Relaxed structures: amorphous As22Ga20Se36S22

A learned potential made each cell by melting and quenching, and DFT then relaxed it at 0 K.

A cell of the glass, with its volume free (22 As, 20 Ga, 22 S and 36 Se atoms), relaxed in r2SCAN+rVV10:
100
Lattice="13.7929 0 0 0 13.7929 0 0 0 13.7929" pbc="T T T"
Se 5.176 5.62 0.035
S 2.208 7.324 0.042
S 7.804 3.421 0.381
Ga 0.647 8.791 0.984
Se 1.751 3.477 1.319
Se 11.712 11.369 1.276
Ga 6.842 8.88 1.542
Ga 3.954 6.928 1.588
As 6.642 4.847 1.733
Se 8.224 6.79 1.669
S 8.914 0.225 1.927
Se 1.72 10.711 1.871
Se 5.234 2.058 1.966
Se 12.797 7.485 2.009
S 5.384 12.225 2.061
S 4.809 8.849 2.39
S 8.336 10.318 2.594
Ga 10.765 13.005 2.727
Ga 7.509 12.535 2.793
As 4.201 0.075 2.912
Se 12.547 0.723 3.228
Se 10.287 4.303 3.169
As 1.935 4.331 3.563
Se 3.558 5.999 3.781
As 1.874 9.775 4.059
As 13.274 4.984 4.218
Ga 11.395 2.498 4.304
Ga 12.595 8.196 4.255
S 10.356 7.912 4.719
Ga 9.166 9.852 4.685
Se 13.355 10.472 4.696
Se 2.481 2.383 4.802
S 7.304 6.023 4.829
S 10.445 11.806 4.779
Ga 9.5 5.604 5.015
Se 2.845 11.747 5.006
S 7.381 13.005 5.05
As 5.576 0.447 5.14
Se 6.156 2.765 5.149
S 9.7 1.641 5.684
S 13.044 3.343 5.665
Se 13.747 6.717 5.75
As 5.674 10.336 5.683
Se 4.654 8.271 6.243
Ga 4.128 3.197 6.469
S 7.766 9.609 6.484
Ga 10.574 13.405 6.484
Se 12.933 0.093 6.634
Ga 6.864 7.355 6.552
S 10.327 5.122 7.07
Ga 13.252 10.233 7.171
Se 3.483 5.276 7.391
Ga 2.73 11.24 7.364
As 10.101 2.966 7.61
Se 1.597 9.07 7.565
As 5.6 0.237 7.674
Se 11.104 9.431 7.733
Se 5.108 11.472 7.905
S 3.935 1.549 8.145
Se 7.795 2.742 8.15
As 13.395 12.415 8.417
Se 9.333 12.858 8.43
S 1.759 12.846 8.62
Se 7.198 6.737 8.861
Ga 4.878 5.854 9.247
As 10.643 11.066 9.47
Ga 7.633 4.464 9.797
Se 12.425 6.818 9.755
Se 13.078 2.716 9.889
As 1.889 7.903 9.854
Se 4.162 7.984 10.247
Se 8.768 9.735 10.231
Se 5.513 4.139 10.767
Ga 13.288 4.89 10.823
As 1.148 10.106 10.875
S 9.635 4.312 10.971
Se 5.61 12.895 10.997
As 10.173 1.01 11.14
As 1.222 2.27 11.197
S 1.803 4.524 11.475
As 3.242 12.967 11.527
Se 7.915 1.577 11.585
S 9.954 12.686 11.867
Ga 12.171 7.42 12.008
Se 13.763 13.103 12.015
Se 3.052 10.611 12.182
Se 13.29 9.499 12.645
As 9.121 10.085 12.568
As 6.843 13.664 12.948
As 8.346 6.644 13.016
Se 6.846 9.548 13.012
S 12.72 5.401 13.08
As 9.585 4.52 13.227
S 10.198 7.978 13.207
As 0.133 1.312 13.316
Ga 11.691 12.887 13.312
As 5.037 1.612 13.385
Se 11.465 1.614 13.424
S 3.273 0.161 13.569
Ga 1.191 5.28 13.654

A cell of the glass, with its volume free (22 As, 20 Ga, 22 S and 36 Se atoms), relaxed in r2SCAN+rVV10:
100
Lattice="13.827 0 0 0 13.827 0 0 0 13.827" pbc="T T T"
Se 3.649 9.38 0.009
Se 10.648 12.045 0.082
Ga 11.65 2.332 0.208
As 12.499 10.593 0.523
As 3.282 7.029 0.573
S 2.656 0.944 0.74
Ga 13.416 5.571 1.12
Se 0.396 11.98 1.524
Se 1.106 3.911 1.817
Se 8.769 4.518 1.796
Ga 10.567 8.078 1.94
Ga 5.592 1.416 2.213
S 11.405 1.892 2.345
Se 5.082 12.894 2.296
As 7.247 6.252 2.356
Se 11.499 10.132 2.659
S 12.131 6.462 2.854
Ga 13.34 2.694 3.095
As 4.321 4.966 3.334
Se 3.794 2.617 3.364
Se 7.708 1.285 3.502
Se 8.849 7.609 3.633
S 8.58 11.559 3.568
Se 5.33 9.347 3.685
Se 1.88 7.418 3.847
As 2.44 13.29 3.854
Ga 6.762 12.9 3.991
As 13.378 7.965 4.16
Se 0.26 0.562 4.321
As 6.596 4.841 4.349
Ga 7.559 9.587 4.419
As 2.358 5.279 4.833
As 10.166 12.901 4.871
S 12.924 3.768 5.054
As 4.156 0.686 5.275
Se 2.127 11.3 5.261
Ga 4.515 10.427 5.638
As 10.276 9.395 5.651
Ga 8.034 1.917 5.887
S 9.473 3.7 6.054
Se 7.117 6.409 6.141
Se 11.511 11.411 6.215
Se 5.691 12.525 6.178
As 0.011 2.143 6.271
As 13.018 6.773 6.335
S 8.244 9.682 6.593
S 2.853 1.609 6.797
S 6.047 2.464 6.821
Se 8.899 13.645 6.759
S 12.025 1.039 6.969
Se 3.61 5.436 6.977
Se 10.871 7.591 7.092
Se 0.751 8.275 7.314
Ga 5.2 7.19 7.538
S 4.401 9.28 7.549
Se 1.207 11.895 7.489
As 8.612 4.929 7.625
Ga 1.738 6.358 8.274
Ga 2.308 0.039 8.374
S 0.465 4.509 8.359
As 6.769 3.452 8.68
S 11.962 9.93 8.821
Ga 12.346 1.376 9.191
Se 4.451 13.794 9.493
Se 8.002 1.64 9.596
As 6.704 11.229 9.594
As 13.236 11.547 9.61
S 0.842 1.192 9.738
Se 6.092 6.724 9.698
Ga 1.631 3.403 9.949
Se 11.495 3.413 9.985
S 3.929 3.583 9.984
Se 11.22 13.16 10.01
S 2.444 7.178 10.33
Se 8.234 9.59 10.403
Se 12.431 6.7 10.555
Se 4.622 10.484 10.685
Ga 4.192 5.709 10.752
As 11.79 8.96 10.92
Ga 9.462 2.913 11.091
Se 13.813 10.205 11.509
Ga 0.734 6.203 11.567
As 8.146 11.613 11.648
As 4.109 12.814 11.641
S 8.414 4.806 11.696
S 1.937 12.429 11.756
S 1.157 4.058 12.06
Ga 11.32 13.666 12.356
As 5.649 9.167 12.536
S 13.222 1.068 12.775
S 9.757 1.482 12.934
As 3.825 1.616 12.866
S 4.489 5.782 13.069
Se 11.896 4.619 13.3
Ga 9.55 5.452 13.522
Se 6.765 11.038 13.539
Se 9.813 7.833 13.574
Ga 1.02 13.46 13.611
Se 5.835 2.317 13.8
Se 0.811 7.358 13.754

A cell of the glass, with its volume free (22 As, 20 Ga, 22 S and 36 Se atoms), relaxed in r2SCAN+rVV10:
100
Lattice="14.0502 0 0 0 14.0502 0 0 0 14.0502" pbc="T T T"
Se 2.885 3.814 0.149
Ga 5.955 11.267 0.318
Ga 11.374 12.664 0.275
S 1.376 7.097 0.423
Se 11.43 10.292 0.376
S 8.194 11.681 0.377
As 1.138 2.184 0.485
Se 8.098 1.764 0.617
Se 12.657 4.687 0.644
Se 13.473 13.641 0.597
As 4.886 0.759 0.774
S 5.197 6.158 1.109
Ga 6.164 8.177 1.183
As 2.543 0.229 1.35
Se 8.546 7.758 1.411
Ga 9.424 10.056 1.544
Ga 8.219 13.658 1.586
Se 1.71 10.734 1.975
Se 10.522 13.857 2.253
Se 5.366 10.191 2.455
As 13.531 5.607 2.682
As 13.747 9.743 2.742
Se 2.892 1.735 3.213
Se 8.672 4.606 3.325
Se 11.561 7.048 3.294
Se 6.728 13.627 3.487
S 9.201 10.455 3.806
As 8.445 6.936 3.885
Se 13.258 3.634 4.028
Se 12.983 11.947 3.994
Ga 7.001 11.252 4.064
Ga 10.578 12.317 4.11
Se 6.024 6.67 4.24
As 8.657 0.928 4.553
Se 0.73 8.694 4.57
Se 3.297 12.307 4.692
Se 2.483 5.329 4.924
As 2.225 0.456 5.188
Ga 12.653 7.822 5.235
As 8.35 4.178 5.738
Se 3.692 9.111 5.656
S 7.352 2.134 5.906
Ga 0.441 4.553 5.873
S 9.658 13.47 5.853
S 11.606 9.697 6.237
S 10.419 3.551 6.288
As 13.613 11.12 6.262
S 3.652 1.675 6.401
As 5.418 7.617 6.375
Se 6.662 11.159 6.389
As 4.261 11.236 6.672
As 3.996 5.544 6.79
Se 13.248 6.346 7.041
Se 13.094 13.266 7.109
Se 9.317 7.045 7.195
Ga 11.06 5.376 7.494
Se 0.237 2.881 7.848
As 9.891 9.27 7.813
Ga 2.41 1.812 8.294
Se 2.64 6.82 8.286
S 0.789 10.454 8.704
S 6.723 4.956 8.792
Se 10.624 0.812 8.863
Ga 0.426 12.707 8.998
As 9.049 2.576 9.359
Se 6.942 1.25 9.513
Se 2.425 13.842 9.513
Se 6.874 8.962 9.739
S 3.507 3.214 9.85
Se 11.24 4.818 9.812
Ga 13.396 3.881 9.924
Ga 5.811 3.265 9.974
Se 10.884 9.405 9.959
Ga 2.799 5.385 10.14
Ga 6.375 6.665 10.147
As 12.742 7.843 10.179
As 0.135 9.768 10.766
S 13.043 12.746 10.876
Ga 11.607 0.482 10.953
Se 2.154 8.538 11.063
S 0.775 5.113 11.235
S 4.416 6.508 11.42
S 12.979 2.29 11.748
Se 9.488 2.876 11.753
As 7.827 8.925 11.938
S 0.893 1.65 12.141
Se 7.926 6.463 12.133
S 12.196 7.517 12.329
S 6.005 3.413 12.407
S 10.195 13.473 12.441
As 8.298 0.924 12.451
Ga 0.421 13.388 12.534
S 2.188 12.028 12.688
As 4.094 2.195 12.953
Ga 5.741 5.634 13.077
S 5.822 9.261 13.131
Se 5.293 13.146 13.107
Ga 13.808 6.205 13.187
As 2.495 8.744 13.428
As 0.854 10.553 13.756

A cell of the glass, with its volume free (22 As, 20 Ga, 22 S and 36 Se atoms), relaxed in r2SCAN+rVV10:
100
Lattice="13.84 0 0 0 13.84 0 0 0 13.84" pbc="T T T"
Ga 9.162 12.049 0.097
S 6.034 1.362 0.255
Se 13.474 6.386 0.344
Ga 5.147 6.858 0.308
S 11.431 12.383 0.436
S 2.969 6.564 0.683
Ga 0.4 2.505 1.007
Ga 6.214 13.15 1.15
Se 2.755 2.958 1.379
Se 9.376 5.741 1.352
Ga 10.7 3.727 1.643
As 10.929 0.342 1.702
Se 13.072 4.509 1.732
S 6.414 7.871 1.877
As 11.902 9.071 1.939
S 8.35 12.911 2.047
As 2.067 9.12 2.188
Ga 3.107 5.121 2.435
Se 13.338 0.76 2.506
Se 4.542 13.551 2.879
Se 5.366 4.334 3.042
Ga 10.515 7.321 3.072
Se 1.826 11.35 3.057
Se 13.817 8.252 3.152
As 11.14 10.93 3.411
As 8.649 10.397 3.566
As 4.196 11.346 3.6
As 6.608 6.607 3.715
Se 10.147 2.828 3.797
S 1.648 5.618 4.019
Ga 12.272 1.845 4.424
S 11.917 6.244 4.549
Se 8.785 8.145 4.585
Se 4.909 7.843 5.122
Se 6.516 1.721 5.278
S 13.812 3.146 5.363
As 4.951 3.543 5.36
As 9.066 13.637 5.396
Ga 2.632 6.921 5.491
Se 12.032 10.114 5.461
S 0.95 13.411 5.485
S 11.399 0.136 5.836
Se 8.522 11.38 5.8
As 10.869 4.873 5.947
Se 4.451 11.581 6.048
Ga 12.898 12.217 5.988
Se 1.468 8.898 6.263
S 6.512 4.833 6.377
Ga 0.814 1.624 6.772
Ga 2.751 13.012 6.893
Ga 5.142 6.446 7.212
S 2.973 5.53 7.363
As 6.334 1.139 7.639
Se 3.027 1.402 7.626
Se 9.786 6.179 7.719
As 8.67 0.199 7.841
Se 9.56 2.453 7.902
As 3.109 9.543 7.864
Se 13.196 7.056 8.141
As 11.836 5.114 8.317
S 13.112 1.707 8.449
As 13.317 11.925 8.409
As 7.416 3.295 8.578
S 5.934 7.842 8.716
Se 1.938 11.498 8.788
Ga 1.482 6.323 9.009
Se 11.642 10.528 9.17
As 13.703 0.124 9.885
S 2.433 8.221 9.927
Se 7.633 10.293 10.087
Ga 4.526 7.296 10.375
S 4.551 5.004 10.512
S 5.38 13.361 10.454
Se 11.457 0.034 10.704
Se 1.038 4.686 10.742
Se 7.613 2.681 11.068
Se 8.249 6.487 11.245
As 11.437 11.595 11.431
S 3.615 2.127 11.643
Ga 6.569 4.781 11.578
S 13.641 11.018 11.554
Ga 6.773 11.963 11.562
Se 11.415 4.684 11.731
As 13.256 6.171 11.715
Ga 7.41 8.74 11.786
Ga 5.831 1.158 11.894
Se 8.689 13.343 12.042
S 5.178 8.322 12.343
S 2.645 12.484 12.269
Se 10.781 8.623 12.653
Se 0.362 1.333 12.796
As 3.455 4.181 12.839
Ga 10.07 6.35 12.903
As 2.667 0.681 13.268
As 0.83 11.715 13.463
S 5.695 4.602 13.709
Se 1.626 9.415 13.688
Se 8.778 9.504 13.742
Se 5.91 11.165 13.713
Se 10.618 2.012 13.833

A cell of the glass, with its volume free (22 As, 20 Ga, 22 S and 36 Se atoms), relaxed in r2SCAN+rVV10:
100
Lattice="13.788 0 0 0 13.788 0 0 0 13.788" pbc="T T T"
As 8.28 2.923 0.17
As 9.784 13.441 0.295
S 4.086 10.965 0.602
Se 11.948 10.342 0.664
Se 2.536 2.63 0.838
S 6.142 3.372 0.765
Se 9.151 5.337 0.947
As 3.938 0.679 1.249
Se 1.157 8.054 1.543
Ga 13.17 12.337 1.546
Ga 11.581 5.43 1.575
As 2.512 6.155 1.612
S 8.697 12.021 1.58
Se 8.935 8.463 1.856
S 1.375 11.505 1.985
Se 12.584 3.449 2.24
Ga 10.144 10.392 2.392
Se 5.806 7.689 2.499
As 6.751 4.491 2.661
S 11.541 7.143 3.192
S 3.011 0.548 3.284
S 8.152 2.875 3.485
S 12.044 12.91 3.5
Ga 13.774 7.486 3.59
S 6.607 13.453 3.687
As 4.158 6.642 3.799
Se 4.679 4.275 3.912
Ga 7.7 8.171 3.863
Ga 1.487 11.116 4.173
Se 3.896 10.66 4.286
Ga 13.288 4.037 4.438
As 11.455 10.918 4.53
Ga 4.502 13.133 4.478
As 6.61 1.693 4.636
S 13.535 9.645 4.687
Se 1.078 5.838 4.839
Se 7.615 10.329 4.801
S 8.297 6.291 5.077
Se 0.761 2.158 5.198
Ga 13.169 0.291 5.277
Ga 10.648 6.53 5.271
S 11.338 4.396 5.728
As 9.578 13.096 5.937
S 1.173 12.582 5.965
Se 4.748 7.306 6.267
Se 8.15 1.301 6.492
Ga 4.264 9.711 6.465
S 4.415 0.224 6.62
S 11.184 8.263 6.559
Se 11.432 0.479 6.867
Ga 7.045 6.573 7.04
Ga 7.646 10.206 7.146
As 6.387 13.192 7.256
Se 2.013 9.164 7.466
As 0.438 11.076 7.603
S 9.209 11.81 7.79
Ga 11.992 4.893 7.902
Se 6.624 4.454 8.011
S 5.529 10.727 8.002
Se 2.782 3.743 8.111
Se 13.675 6.499 8.43
S 7.902 8.284 8.388
Ga 10.173 7.678 8.494
Se 13.071 2.857 8.718
Se 9.873 5.348 8.887
Ga 4.666 4.863 9.266
S 9.462 1.87 9.426
Ga 0.877 4.601 9.396
Se 1.68 11.995 9.442
Se 6.42 0.159 9.539
As 3.513 1.787 9.528
As 2.834 9.869 9.835
Se 4.437 7.097 9.96
Se 12.158 13.441 10.107
As 8.785 13.684 10.144
Ga 11.541 2.002 10.401
Se 11.383 8.709 10.354
As 9.746 10.33 10.892
Se 1.723 1.328 11.029
S 4.683 3.149 10.999
S 1.437 8.922 11.277
Se 6.294 10.264 11.418
As 11.746 5.429 11.64
Ga 2.724 7.044 11.624
Se 8.033 3.788 11.706
Se 1.315 5.021 11.745
Se 7.585 7.245 11.779
S 4.335 13.047 11.944
As 13.235 12.44 11.963
Ga 2.71 3.095 12.321
As 9.268 5.685 12.342
Se 11.739 3.18 12.501
Se 7.991 0.393 12.594
As 10.996 11.641 12.635
As 8.171 9.404 12.654
As 5.805 11.86 13.179
Se 12.398 6.714 13.512
As 2.768 12.642 13.624
Se 13.201 0.308 13.717
Se 3.987 6.714 13.659

A cell of the glass, with its volume free (22 As, 20 Ga, 22 S and 36 Se atoms), relaxed in r2SCAN+rVV10:
100
Lattice="13.8014 0 0 0 13.8014 0 0 0 13.8014" pbc="T T T"
Se 3.086 10.529 0.343
S 8.341 9.727 0.361
Se 13.523 13.341 0.449
S 0.91 3.464 0.562
Ga 10.404 2.656 0.681
As 1.531 0.965 0.986
Ga 8.435 7.368 0.965
Se 12.96 9.679 1.008
Ga 3.919 12.755 0.971
Se 6.398 6.052 1.3
Se 6.256 13.106 1.418
Se 4.803 2.611 1.478
As 11.285 11.452 1.468
S 10.269 0.61 1.626
Ga 6.927 3.605 1.651
S 2.931 7.015 1.867
Se 11.173 4.469 2.024
Ga 13.307 3.508 2.416
As 0.765 6.891 2.42
Ga 3.223 9.236 2.405
As 9.299 10.198 2.413
Se 10.024 7.904 2.615
Se 5.545 9.611 3.033
Se 3.184 12.982 3.279
S 13.388 1.479 3.389
S 8.274 3.332 3.378
As 11.252 0.703 3.658
As 4.013 2.2 3.715
Se 11.766 12.09 3.745
S 0.61 4.999 3.87
Se 1.607 10.175 3.877
As 5.377 12.122 3.924
As 1.195 7.981 4.593
Se 4.952 4.266 4.801
Se 12.587 8.17 4.957
Se 5.496 0.871 5.13
Ga 6.963 2.791 5.087
Se 10.85 4.296 5.123
Ga 12.726 5.758 5.412
Ga 5.534 9.081 5.454
Se 1.772 2.643 5.866
Se 7.898 8.792 5.869
S 4.354 11.082 5.89
S 4.235 7.354 6.009
S 0.622 13.029 6.339
As 3.401 4.085 6.847
As 12.786 0.722 6.905
Se 8.399 2.332 6.974
As 2.24 0.545 7.228
As 9.618 4.34 7.166
Ga 13.398 8.408 7.352
S 13.768 6.065 7.492
As 7.294 5.585 7.56
Se 11.321 9.503 7.936
Se 1.524 9.609 7.943
As 10.374 7.341 7.958
Ga 3.418 8.167 7.952
Ga 5.019 11.732 7.96
Se 11.22 13.141 7.997
As 7.926 7.885 8.085
Se 4.499 2.461 8.219
Se 6.997 12.98 8.411
As 0.516 1.619 8.749
S 5.249 9.529 8.693
S 11.544 3.381 8.879
S 3.739 6.246 9.176
S 3.488 12.747 9.319
Ga 12.731 5.324 9.438
As 12.893 11.963 9.364
Se 7.335 4.895 9.87
Se 9.293 1.395 10.163
Ga 5.299 3.574 10.168
Se 10.943 6.735 10.213
Ga 5.471 13.451 10.171
Se 0.047 0.099 10.478
As 9.305 11.879 10.509
Ga 6.318 9.661 10.703
S 8.59 9.75 10.731
As 10.248 3.441 10.798
S 0.639 4.858 10.813
As 3.319 6.548 11.308
Se 0.993 10.67 11.332
Se 11.533 11.321 11.278
S 5.678 1.516 11.505
Se 0.606 8.378 11.728
Se 5.405 11.55 11.883
Se 3.952 4.388 12.019
Ga 7.884 1.286 12.077
Se 5.426 7.929 12.252
Se 11.874 2.513 12.456
As 12.159 8.324 12.546
As 6.793 5.886 12.597
Ga 13.35 4.479 12.731
S 8.905 6.569 12.723
Se 8.909 12.967 12.785
S 2.937 0.293 13.202
S 8.298 3.053 13.539
S 12.133 6.287 13.494
Ga 7.08 11.608 13.605
Ga 0.769 11.236 13.678
